Relaxed structures from a DFT study of a vacancy of O at the 180° domain wall on (010) in polar orthorhombic (Pca21) HfO2

They can include metastable forms and reference structures, such as a clean host or a free molecule. Learned potentials proposed many of the starting structures, and made any amorphous part.

The defect with the wall at one place (Hf56O111), relaxed in r2SCAN+rVV10:
167
Lattice="5.0433 5.2312 0 -5.0433 5.2312 0 0.0001 0.0002 35.0619" pbc="T T T"
O -1.273 1.368 0.228
O -3.794 6.48 0.228
O 1.249 6.48 0.228
O -1.273 6.6 0.228
Hf 0.027 2.796 1.156
Hf -2.495 5.051 1.156
Hf 2.548 5.051 1.155
Hf 0.027 8.027 1.156
O -3.142 3.28 2.113
O 1.901 3.281 2.113
O -0.621 4.566 2.113
O -0.621 9.797 2.113
O -0.611 1.947 2.887
O -3.133 5.899 2.887
O 1.91 5.899 2.886
O -0.611 7.178 2.887
Hf 0.047 0.174 3.845
Hf 0.047 5.405 3.845
Hf -2.474 7.67 3.844
Hf 2.569 7.67 3.844
O -1.215 3.852 4.793
O -3.737 3.991 4.793
O 1.306 3.991 4.793
O -1.215 9.083 4.793
O 1.306 1.375 5.22
O -1.215 6.467 5.22
O 3.828 6.467 5.22
O 1.306 6.607 5.22
Hf 0.048 2.789 6.169
Hf -2.473 5.053 6.169
Hf 2.57 5.053 6.169
Hf 0.049 8.02 6.169
O -3.13 3.28 7.126
O 1.913 3.28 7.126
O -0.609 4.56 7.126
O -0.609 9.792 7.126
O -0.617 1.946 7.9
O -3.138 5.893 7.9
O 1.905 5.893 7.9
O -0.617 7.178 7.9
Hf 0.032 0.176 8.857
Hf 0.032 5.407 8.857
Hf -2.49 7.663 8.857
Hf 2.553 7.663 8.857
O 1.255 3.86 9.784
O -1.266 3.978 9.785
O 3.777 3.978 9.784
O 1.255 9.09 9.784
O 1.284 1.363 10.238
O -1.238 6.475 10.237
O 3.806 6.475 10.237
O 1.284 6.593 10.237
Hf -0.014 2.791 11.166
Hf -2.536 5.046 11.165
Hf 2.508 5.046 11.165
Hf -0.014 8.021 11.165
O -1.885 3.277 12.125
O 3.157 3.276 12.122
O 0.638 4.558 12.124
O 0.634 9.791 12.121
O 0.626 1.942 12.896
O -1.897 5.893 12.895
O 3.149 5.893 12.894
O 0.628 7.17 12.893
Hf -0.032 0.169 13.852
Hf -0.032 5.4 13.854
Hf -2.555 7.67 13.853
Hf 2.489 7.663 13.853
O 1.228 3.844 14.813
O -1.287 3.986 14.811
O 3.753 3.993 14.802
O 1.231 9.074 14.8
O -1.289 1.378 15.228
O -3.812 6.46 15.232
O 1.23 6.455 15.23
O -1.29 6.609 15.216
Hf -0.027 2.777 16.183
Hf -2.55 5.049 16.174
Hf 2.498 5.053 16.187
Hf -0.034 8.014 16.18
O 3.162 3.285 17.141
O 0.657 9.772 17.145
O -1.866 3.296 17.161
O 0.658 4.531 17.175
O 0.636 1.92 17.916
O -1.85 5.916 17.869
O 3.154 5.915 17.895
O 0.645 7.164 17.897
Hf 0.002 0.152 18.875
Hf -0.043 5.399 18.854
Hf -2.579 7.659 18.861
Hf 2.501 7.661 18.863
O -1.308 4.015 19.819
O 3.739 3.996 19.823
O 1.222 9.078 19.821
O 1.219 3.798 19.854
O -1.237 1.377 20.235
O 1.22 6.451 20.235
O -1.364 6.622 20.254
Hf -0.064 2.815 21.21
Hf -2.588 5.093 21.166
Hf 2.493 5.053 21.192
Hf -0.049 8.027 21.188
O 0.616 9.81 22.137
O -1.915 3.308 22.155
O 3.178 3.318 22.186
O 0.65 4.561 22.182
O 0.667 1.919 22.865
O -1.885 5.92 22.897
O 3.16 5.932 22.894
O 0.628 7.181 22.902
Hf -0.052 0.175 23.871
Hf -0.051 5.413 23.876
Hf -2.563 7.677 23.876
Hf 2.468 7.686 23.873
O 1.211 3.844 24.836
O -1.311 4.011 24.834
O 3.734 4.013 24.84
O 1.209 9.085 24.83
O -1.308 1.396 25.239
O -3.834 6.464 25.238
O 1.213 6.467 25.245
O -1.311 6.627 25.251
Hf -0.048 2.792 26.206
Hf -2.57 5.067 26.205
Hf 2.473 5.066 26.206
Hf -0.047 8.026 26.209
O -1.886 3.306 27.182
O 3.16 3.307 27.186
O 0.637 4.552 27.183
O 0.639 9.784 27.184
O 0.641 1.935 27.913
O -1.882 5.921 27.914
O 3.163 5.923 27.912
O 0.639 7.167 27.915
Hf -0.043 0.177 28.893
Hf -0.044 5.407 28.893
Hf -2.565 7.679 28.893
Hf 2.478 7.68 28.892
O 1.217 3.85 29.849
O -1.304 4.004 29.849
O 3.739 4.005 29.849
O 1.217 9.082 29.849
O -1.305 1.387 30.265
O -3.827 6.468 30.266
O 1.217 6.468 30.265
O -1.305 6.617 30.266
Hf -0.045 2.793 31.222
Hf -2.567 5.06 31.222
Hf 2.476 5.06 31.222
Hf -0.045 8.025 31.222
O -1.905 3.287 32.18
O 3.138 3.287 32.18
O 0.616 4.565 32.18
O 0.617 9.796 32.18
O 0.628 1.951 32.95
O -1.893 5.9 32.95
O 3.15 5.9 32.95
O 0.628 7.182 32.95
Hf -0.022 0.182 33.911
Hf -0.022 5.413 33.911
Hf -2.543 7.669 33.91
Hf 2.5 7.669 33.91
O -1.244 3.865 34.837
O -3.766 3.984 34.837
O 1.278 3.984 34.837
O -1.244 9.096 34.837

The defect with the wall at one place (Hf56O111), relaxed in r2SCAN+rVV10:
167
Lattice="5.0433 5.2312 0 -5.0433 5.2312 0 0.0001 0.0002 35.0619" pbc="T T T"
O -1.223 1.373 0.227
O -3.745 6.485 0.228
O 1.298 6.486 0.228
O -1.223 6.604 0.228
Hf 0.075 2.801 1.156
Hf -2.447 5.057 1.157
Hf 2.596 5.058 1.156
Hf 0.075 8.033 1.155
O -3.098 3.29 2.115
O 1.948 3.288 2.112
O -0.575 4.571 2.115
O -0.575 9.803 2.113
O -0.564 1.955 2.885
O -3.088 5.906 2.887
O 1.953 5.909 2.884
O -0.568 7.186 2.885
Hf 0.094 0.178 3.844
Hf 0.093 5.416 3.844
Hf -2.43 7.679 3.843
Hf 2.615 7.679 3.845
O -1.174 3.861 4.802
O -3.689 4.004 4.804
O 1.35 4.005 4.79
O -1.171 9.086 4.793
O -1.171 1.239 5.206
O -1.172 6.47 5.218
O -3.692 6.619 5.222
O 1.353 6.624 5.221
Hf 0.089 2.798 6.165
Hf -2.434 5.071 6.174
Hf 2.616 5.065 6.171
Hf 0.084 8.026 6.178
O 1.926 3.307 7.135
O -0.579 9.795 7.131
O -3.12 3.317 7.166
O -0.595 4.552 7.152
O -0.611 1.932 7.861
O -3.098 5.929 7.906
O 1.937 5.915 7.887
O -0.573 7.164 7.885
Hf 2.625 7.68 8.845
Hf 0.117 0.189 8.853
Hf 0.08 5.418 8.854
Hf -2.464 7.695 8.866
O -1.153 3.833 9.81
O -3.68 4.05 9.845
O 1.36 4.001 9.811
O -1.157 9.083 9.813
O -1.097 1.225 10.245
O -1.225 6.471 10.226
O 1.361 6.628 10.226
Hf 0.127 2.755 11.157
Hf -2.397 5.032 11.201
Hf 2.631 5.052 11.179
Hf 0.089 8.027 11.184
O 1.969 3.267 12.127
O -0.546 4.539 12.146
O -3.111 3.285 12.173
O -0.596 9.761 12.177
O -0.575 1.928 12.888
O -3.127 5.927 12.857
O 1.955 5.897 12.893
O -0.578 7.146 12.885
Hf 0.102 0.171 13.868
Hf 0.113 5.393 13.865
Hf -2.41 7.672 13.862
Hf 2.633 7.666 13.867
O -1.151 3.837 14.825
O -3.673 4.003 14.827
O 1.373 3.993 14.82
O -1.152 9.066 14.832
O -1.151 1.221 15.242
O -1.154 6.452 15.23
O -3.671 6.615 15.229
O 1.369 6.612 15.236
Hf 0.109 2.78 16.197
Hf -2.413 5.056 16.197
Hf 2.629 5.052 16.2
Hf 0.109 8.013 16.197
O -3.098 3.296 17.175
O 1.943 3.295 17.175
O -0.575 4.542 17.173
O -0.578 9.772 17.177
O -0.579 1.927 17.906
O -3.103 5.913 17.904
O 1.943 5.912 17.906
O -0.581 7.156 17.903
Hf 0.103 0.168 18.885
Hf 0.104 5.399 18.884
Hf -2.418 7.671 18.885
Hf 2.625 7.671 18.885
O -1.157 3.844 19.839
O -3.679 3.998 19.84
O 1.365 3.997 19.84
O -1.157 9.074 19.84
O -1.157 1.23 20.257
O -1.157 6.461 20.256
O -3.678 6.611 20.257
O 1.365 6.611 20.257
Hf 0.106 2.788 21.213
Hf -2.416 5.054 21.214
Hf 2.627 5.054 21.214
Hf 0.106 8.019 21.213
O -3.078 3.283 22.171
O 1.965 3.283 22.171
O -0.556 4.561 22.171
O -0.556 9.792 22.171
O -0.568 1.948 22.941
O -3.089 5.897 22.941
O 1.954 5.897 22.941
O -0.568 7.178 22.941
Hf 0.082 0.179 23.901
Hf 0.082 5.41 23.901
Hf -2.44 7.666 23.902
Hf 2.604 7.666 23.902
O 1.304 3.864 24.828
O -1.218 3.983 24.827
O 3.826 3.983 24.827
O 1.304 9.095 24.828
O -1.188 1.248 25.281
O -1.188 6.479 25.281
O -3.71 6.599 25.28
O 1.333 6.599 25.28
Hf 0.034 2.796 26.208
Hf -2.488 5.052 26.209
Hf 2.556 5.051 26.209
Hf 0.034 8.028 26.208
O -1.84 3.282 27.165
O -4.362 4.567 27.165
O 0.681 4.567 27.165
O -1.84 8.513 27.165
O 0.672 1.949 27.939
O -1.85 5.901 27.939
O 3.194 5.901 27.939
O 0.673 7.18 27.939
Hf 0.014 0.178 28.897
Hf 0.014 5.409 28.897
Hf -2.508 7.674 28.897
Hf 2.535 7.674 28.897
O 1.276 3.856 29.845
O -1.246 3.996 29.845
O 3.798 3.996 29.845
O 1.276 9.088 29.845
O -1.245 1.381 30.272
O -3.767 6.473 30.272
O 1.276 6.473 30.272
O -1.245 6.612 30.272
Hf 0.012 2.795 31.221
Hf -2.509 5.059 31.222
Hf 2.534 5.059 31.222
Hf 0.012 8.026 31.221
O -1.852 3.287 32.178
O -4.374 4.568 32.178
O 0.669 4.568 32.178
O -1.852 8.518 32.178
O 0.678 1.955 32.952
O -1.844 5.902 32.952
O 3.199 5.901 32.952
O 0.678 7.186 32.952
Hf 0.029 0.185 33.91
Hf 0.029 5.417 33.91
Hf -2.493 7.672 33.91
Hf 2.551 7.672 33.91
O -1.194 3.87 34.838
O -3.715 3.989 34.836
O 1.328 3.989 34.836
O -1.194 9.101 34.836

The defect with the wall at one place (Hf56O111), relaxed in r2SCAN+rVV10:
167
Lattice="5.0433 5.2312 0 -5.0433 5.2312 0 0.0001 0.0002 35.0619" pbc="T T T"
O -1.27 1.365 0.23
O -3.791 6.477 0.23
O 1.252 6.477 0.23
O -1.27 6.596 0.23
Hf 0.03 2.793 1.158
Hf -2.492 5.048 1.158
Hf 2.551 5.048 1.158
Hf 0.03 8.024 1.158
O -3.139 3.277 2.115
O 1.904 3.278 2.115
O -0.618 4.562 2.115
O -0.618 9.794 2.115
O -0.609 1.943 2.888
O -3.131 5.896 2.888
O 1.912 5.896 2.888
O -0.609 7.175 2.888
Hf 0.05 0.171 3.847
Hf 0.05 5.402 3.847
Hf -2.472 7.667 3.846
Hf 2.571 7.667 3.846
O -1.212 3.849 4.795
O -3.734 3.989 4.794
O 1.309 3.988 4.795
O -1.213 9.08 4.794
O 1.309 1.373 5.222
O -1.213 6.464 5.221
O 3.83 6.465 5.221
O 1.309 6.603 5.222
Hf 0.05 2.786 6.171
Hf -2.471 5.05 6.172
Hf 2.573 5.05 6.17
Hf 0.052 8.017 6.171
O -3.126 3.276 7.126
O 1.914 3.279 7.129
O -0.608 4.557 7.129
O -0.605 9.79 7.126
O -0.615 1.943 7.902
O -3.136 5.891 7.903
O 1.907 5.89 7.902
O -0.613 7.175 7.899
Hf 0.035 0.173 8.858
Hf 0.036 5.403 8.859
Hf -2.487 7.662 8.861
Hf 2.555 7.657 8.86
O 1.256 3.857 9.792
O -1.26 3.969 9.79
O 3.781 3.978 9.78
O 1.259 9.085 9.778
O 1.287 1.361 10.244
O -1.236 6.468 10.229
O 3.81 6.473 10.242
O 1.285 6.59 10.244
Hf -0.011 2.783 11.17
Hf -2.533 5.039 11.159
Hf 2.514 5.044 11.173
Hf -0.017 8.02 11.166
O -1.883 3.274 12.127
O 3.145 3.264 12.105
O 0.64 4.548 12.14
O 0.64 9.789 12.109
O 0.614 1.933 12.921
O -1.876 5.897 12.877
O 3.128 5.897 12.902
O 0.619 7.179 12.903
Hf -0.043 5.401 13.842
Hf -2.578 7.654 13.848
Hf 0.001 0.154 13.861
Hf 2.5 7.656 13.85
O 1.222 3.805 14.832
O -1.305 4.007 14.798
O 3.742 3.988 14.802
O 1.225 9.083 14.8
O -1.233 1.37 15.225
O 1.224 6.454 15.225
O -1.361 6.617 15.242
Hf -2.585 5.089 16.15
Hf -0.058 2.814 16.189
Hf 2.497 5.051 16.174
Hf -0.046 8.027 16.171
O -1.913 3.305 17.135
O 0.615 9.81 17.117
O 3.178 3.315 17.166
O 0.651 4.56 17.163
O 0.666 1.919 17.848
O -1.887 5.917 17.881
O 3.159 5.929 17.879
O 0.626 7.181 17.886
Hf -0.05 0.174 18.853
Hf -0.049 5.411 18.858
Hf -2.562 7.675 18.859
Hf 2.47 7.684 18.855
O 1.213 3.843 19.818
O -1.309 4.009 19.816
O 3.736 4.011 19.823
O 1.21 9.084 19.811
O -1.306 1.395 20.221
O -3.833 6.462 20.221
O 1.214 6.465 20.227
O -1.309 6.626 20.234
Hf -0.046 2.79 21.188
Hf -2.568 5.066 21.188
Hf 2.475 5.065 21.188
Hf -0.045 8.024 21.191
O -1.883 3.306 22.166
O 3.164 3.307 22.171
O 0.641 4.549 22.168
O 0.643 9.781 22.168
O 0.643 1.933 22.893
O -1.88 5.92 22.895
O 3.165 5.923 22.892
O 0.642 7.165 22.895
Hf -0.044 0.174 23.875
Hf -0.044 5.405 23.875
Hf -2.565 7.679 23.875
Hf 2.478 7.68 23.874
O 1.216 3.844 24.837
O -1.306 4.008 24.837
O 3.738 4.008 24.838
O 1.216 9.076 24.837
O -1.305 1.392 25.244
O -3.827 6.46 25.245
O 1.217 6.46 25.244
O -1.305 6.623 25.245
Hf -0.043 2.788 26.209
Hf -2.565 5.062 26.208
Hf 2.478 5.063 26.208
Hf -0.043 8.02 26.209
O -1.879 3.303 27.186
O 3.164 3.303 27.186
O 0.642 4.548 27.186
O 0.643 9.779 27.186
O 0.645 1.931 27.915
O -1.876 5.918 27.915
O 3.167 5.918 27.915
O 0.645 7.162 27.915
Hf -0.039 0.173 28.895
Hf -0.039 5.404 28.895
Hf -2.56 7.676 28.895
Hf 2.483 7.676 28.895
O 1.222 3.846 29.851
O -1.3 4.001 29.851
O 3.743 4.001 29.851
O 1.221 9.078 29.851
O -1.301 1.383 30.267
O -3.822 6.464 30.267
O 1.221 6.464 30.267
O -1.301 6.614 30.267
Hf -0.041 2.79 31.225
Hf -2.563 5.057 31.224
Hf 2.48 5.056 31.224
Hf -0.041 8.021 31.225
O -1.901 3.284 32.182
O 3.142 3.284 32.182
O 0.621 4.561 32.182
O 0.621 9.793 32.182
O 0.632 1.947 32.952
O -1.889 5.897 32.952
O 3.154 5.897 32.952
O 0.632 7.178 32.952
Hf -0.018 0.178 33.913
Hf -0.018 5.409 33.913
Hf -2.54 7.665 33.912
Hf 2.503 7.665 33.912
O -1.24 3.862 34.839
O -3.762 3.981 34.839
O 1.281 3.981 34.839
O -1.24 9.093 34.839

The defect with the wall at one place (Hf56O111), relaxed in r2SCAN+rVV10:
167
Lattice="5.0433 5.2312 0 -5.0433 5.2312 0 0.0001 0.0002 35.0619" pbc="T T T"
O -1.272 1.366 0.23
O -3.793 6.479 0.23
O 1.25 6.479 0.23
O -1.272 6.598 0.23
Hf 0.027 2.795 1.159
Hf -2.495 5.051 1.159
Hf 2.549 5.051 1.159
Hf 0.027 8.026 1.159
O -3.145 3.282 2.117
O 1.898 3.282 2.117
O -0.623 4.564 2.117
O -0.623 9.795 2.117
O -0.614 1.946 2.887
O -3.135 5.9 2.887
O 1.908 5.9 2.887
O -0.614 7.178 2.887
Hf 0.046 0.174 3.847
Hf 0.046 5.406 3.846
Hf -2.475 7.672 3.847
Hf 2.568 7.672 3.847
O -1.216 3.849 4.801
O -3.738 3.997 4.801
O 1.305 3.997 4.8
O -1.216 9.08 4.8
O 1.304 1.383 5.219
O -1.218 6.463 5.219
O 3.825 6.463 5.219
O 1.304 6.615 5.218
Hf 0.043 2.788 6.175
Hf -2.479 5.059 6.176
Hf 2.564 5.059 6.175
Hf 0.042 8.019 6.175
O 1.885 3.298 7.149
O -0.638 9.779 7.15
O -3.161 3.299 7.152
O -0.638 4.548 7.152
O -0.638 1.932 7.885
O -3.161 5.914 7.886
O 1.881 5.916 7.884
O -0.64 7.164 7.886
Hf 0.042 0.17 8.862
Hf 0.041 5.405 8.863
Hf -2.481 7.674 8.863
Hf 2.562 7.673 8.863
O -1.222 3.851 9.817
O -3.74 3.997 9.819
O 1.302 3.998 9.809
O -1.22 9.077 9.814
O 1.303 1.376 10.24
O -1.22 6.466 10.239
O 3.825 6.465 10.229
O 1.305 6.61 10.239
Hf 0.044 2.792 11.184
Hf -2.479 5.057 11.19
Hf 2.572 5.053 11.192
Hf 0.043 8.022 11.195
O 1.904 3.282 12.132
O -0.612 4.563 12.146
O -0.599 9.798 12.136
O -3.129 3.281 12.15
O -0.634 1.946 12.907
O -3.138 5.894 12.94
O 1.904 5.885 12.931
O -0.608 7.171 12.925
Hf 0.04 0.192 13.885
Hf 0.013 5.42 13.87
Hf -2.526 7.665 13.876
Hf 2.553 7.667 13.871
O 1.252 3.825 14.814
O -1.267 3.985 14.793
O 3.768 3.988 14.803
O 1.252 9.104 14.801
O -1.195 1.25 15.267
O -1.313 6.491 15.257
O 1.271 6.594 15.254
Hf -0.003 2.784 16.156
Hf -2.539 5.04 16.184
Hf 2.507 5.047 16.182
Hf -0.029 8.034 16.172
O -1.903 3.269 17.124
O 3.159 3.29 17.144
O 0.637 4.568 17.133
O 0.624 9.8 17.124
O 0.658 1.922 17.86
O -1.893 5.893 17.91
O 3.144 5.901 17.906
O 0.612 7.184 17.905
Hf -0.041 0.172 18.86
Hf -0.036 5.402 18.858
Hf -2.554 7.665 18.863
Hf 2.477 7.673 18.859
O 1.224 3.841 19.812
O -1.298 3.995 19.814
O 3.747 3.996 19.818
O 1.222 9.082 19.814
O -1.294 1.385 20.229
O -3.821 6.461 20.225
O 1.227 6.46 20.233
O -1.296 6.613 20.24
Hf -0.036 2.786 21.189
Hf -2.556 5.059 21.188
Hf 2.486 5.058 21.189
Hf -0.035 8.017 21.19
O -1.874 3.301 22.166
O 3.171 3.3 22.169
O 0.649 4.545 22.166
O 0.649 9.777 22.167
O 0.648 1.929 22.895
O -1.876 5.914 22.898
O 3.17 5.916 22.894
O 0.647 7.16 22.897
Hf -0.038 0.17 23.875
Hf -0.038 5.401 23.875
Hf -2.559 7.674 23.876
Hf 2.484 7.675 23.875
O 1.222 3.841 24.837
O -1.3 4.003 24.837
O 3.743 4.004 24.837
O 1.222 9.072 24.837
O -1.3 1.388 25.244
O -3.821 6.457 25.245
O 1.222 6.457 25.245
O -1.299 6.619 25.245
Hf -0.038 2.785 26.208
Hf -2.56 5.059 26.209
Hf 2.483 5.059 26.209
Hf -0.038 8.017 26.208
O -1.875 3.299 27.186
O 3.168 3.299 27.186
O 0.646 4.545 27.186
O 0.646 9.777 27.186
O 0.648 1.929 27.915
O -1.873 5.916 27.915
O 3.17 5.916 27.915
O 0.648 7.16 27.915
Hf -0.036 0.171 28.895
Hf -0.036 5.402 28.895
Hf -2.558 7.674 28.895
Hf 2.485 7.674 28.895
O 1.223 3.845 29.851
O -1.298 4 29.851
O 3.745 4 29.851
O 1.223 9.077 29.851
O -1.299 1.382 30.267
O -3.82 6.464 30.267
O 1.223 6.463 30.267
O -1.299 6.613 30.267
Hf -0.04 2.789 31.224
Hf -2.562 5.056 31.225
Hf 2.481 5.056 31.225
Hf -0.04 8.021 31.224
O -1.901 3.284 32.182
O 3.142 3.284 32.182
O 0.621 4.562 32.182
O 0.62 9.793 32.182
O 0.631 1.948 32.952
O -1.89 5.898 32.952
O 3.153 5.898 32.952
O 0.631 7.179 32.952
Hf -0.019 0.179 33.912
Hf -0.019 5.41 33.912
Hf -2.541 7.667 33.913
Hf 2.502 7.667 33.913
O -1.242 3.864 34.839
O -3.764 3.983 34.839
O 1.28 3.982 34.839
O -1.242 9.095 34.839

The defect with the wall at one place (Hf56O111), relaxed in r2SCAN+rVV10:
167
Lattice="5.0433 5.2312 0 -5.0433 5.2312 0 0.0001 0.0002 35.0619" pbc="T T T"
O -1.219 1.368 0.225
O -3.741 6.481 0.226
O 1.302 6.481 0.226
O -1.219 6.599 0.225
Hf 0.079 2.797 1.154
Hf -2.443 5.053 1.155
Hf 2.6 5.053 1.155
Hf 0.079 8.028 1.154
O -3.094 3.285 2.113
O 1.949 3.285 2.113
O -0.572 4.567 2.113
O -0.572 9.798 2.112
O -0.563 1.95 2.883
O -3.084 5.903 2.883
O 1.959 5.903 2.883
O -0.564 7.181 2.883
Hf 0.097 0.178 3.842
Hf 0.097 5.41 3.842
Hf -2.424 7.676 3.843
Hf 2.619 7.676 3.842
O -1.166 3.853 4.798
O -3.688 4.002 4.797
O 1.355 4.003 4.797
O -1.166 9.084 4.796
O -1.167 1.235 5.214
O -1.167 6.466 5.215
O -3.689 6.62 5.215
O 1.354 6.621 5.214
Hf 0.092 2.792 6.171
Hf -2.43 5.064 6.172
Hf 2.613 5.065 6.171
Hf 0.092 8.024 6.171
O -3.115 3.307 7.15
O 1.931 3.305 7.147
O -0.592 9.783 7.148
O -0.592 4.551 7.151
O -0.59 1.937 7.879
O -3.113 5.921 7.881
O 1.928 5.924 7.878
O -0.593 7.169 7.879
Hf 0.092 0.174 8.858
Hf 0.091 5.411 8.858
Hf -2.432 7.682 8.858
Hf 2.612 7.681 8.859
O -1.173 3.854 9.822
O -3.689 4.009 9.824
O 1.351 4.01 9.811
O -1.171 9.079 9.814
O -1.17 1.234 10.218
O -1.171 6.465 10.23
O -3.691 6.622 10.234
O 1.353 6.627 10.232
Hf 0.09 2.797 11.183
Hf -2.433 5.071 11.192
Hf 2.617 5.065 11.189
Hf 0.086 8.024 11.196
O -0.578 9.794 12.148
O -3.118 3.315 12.182
O 1.927 3.305 12.151
O -0.594 4.552 12.168
O -0.614 1.93 12.877
O -3.1 5.927 12.923
O 1.935 5.914 12.904
O -0.575 7.163 12.903
Hf 0.114 0.189 13.87
Hf 0.078 5.417 13.872
Hf -2.466 7.693 13.883
Hf 2.621 7.679 13.863
O -1.157 3.836 14.82
O 1.357 3.997 14.823
O -1.16 9.086 14.824
O -3.683 4.045 14.855
O -1.228 6.476 15.247
O 1.358 6.62 15.246
O -1.101 1.231 15.264
Hf 0.126 2.76 16.172
Hf -2.398 5.026 16.214
Hf 2.632 5.046 16.193
Hf 0.089 8.028 16.196
O 1.993 3.246 17.119
O -0.52 4.556 17.138
O -3.084 3.265 17.163
O -0.568 9.777 17.167
O -0.56 1.944 17.923
O -3.107 5.903 17.898
O 1.971 5.875 17.929
O -0.561 7.166 17.922
Hf 0.082 0.178 18.883
Hf 0.094 5.401 18.879
Hf -2.43 7.66 18.877
Hf 2.612 7.656 18.882
O 1.313 3.853 19.801
O -1.211 3.976 19.803
O 3.831 3.975 19.811
O 1.311 9.09 19.808
O -1.18 1.24 20.267
O -1.183 6.472 20.256
O -3.701 6.59 20.256
O 1.34 6.59 20.26
Hf 0.042 2.788 21.186
Hf -2.481 5.043 21.187
Hf 2.562 5.043 21.19
Hf 0.041 8.02 21.186
O -1.829 3.275 22.145
O -4.353 4.558 22.147
O 0.69 4.558 22.143
O -1.831 8.506 22.147
O 0.68 1.939 22.915
O -1.841 5.894 22.916
O 3.2 5.893 22.918
O 0.68 7.171 22.916
Hf 0.018 0.168 23.875
Hf 0.019 5.4 23.874
Hf -2.503 7.666 23.876
Hf 2.54 7.667 23.875
O 1.281 3.844 24.829
O -1.241 3.993 24.829
O 3.802 3.993 24.83
O 1.281 9.075 24.83
O -1.24 1.38 25.248
O -3.762 6.458 25.248
O 1.282 6.458 25.247
O -1.239 6.61 25.248
Hf 0.021 2.784 26.204
Hf -2.501 5.054 26.204
Hf 2.542 5.055 26.204
Hf 0.021 8.015 26.204
O -1.82 3.295 27.18
O -4.342 4.544 27.18
O 0.701 4.544 27.18
O -1.82 8.526 27.18
O 0.701 1.928 27.913
O -1.821 5.912 27.914
O 3.222 5.912 27.913
O 0.701 7.16 27.914
Hf 0.019 0.169 28.891
Hf 0.019 5.401 28.891
Hf -2.503 7.672 28.891
Hf 2.54 7.672 28.891
O 1.278 3.845 29.846
O -1.244 3.998 29.846
O 3.8 3.998 29.846
O 1.278 9.076 29.846
O -1.244 1.38 30.264
O -3.766 6.463 30.264
O 1.278 6.463 30.264
O -1.244 6.611 30.264
Hf 0.014 2.789 31.22
Hf -2.508 5.055 31.22
Hf 2.536 5.055 31.22
Hf 0.014 8.02 31.22
O -1.847 3.284 32.178
O -4.37 4.562 32.177
O 0.674 4.562 32.178
O -1.847 8.515 32.178
O 0.684 1.948 32.948
O -1.838 5.898 32.948
O 3.205 5.898 32.948
O 0.684 7.18 32.948
Hf 0.033 0.18 33.908
Hf 0.033 5.412 33.908
Hf -2.488 7.668 33.908
Hf 2.555 7.668 33.908
O -1.19 3.865 34.835
O -3.712 3.984 34.835
O 1.332 3.984 34.835
O -1.19 9.096 34.835
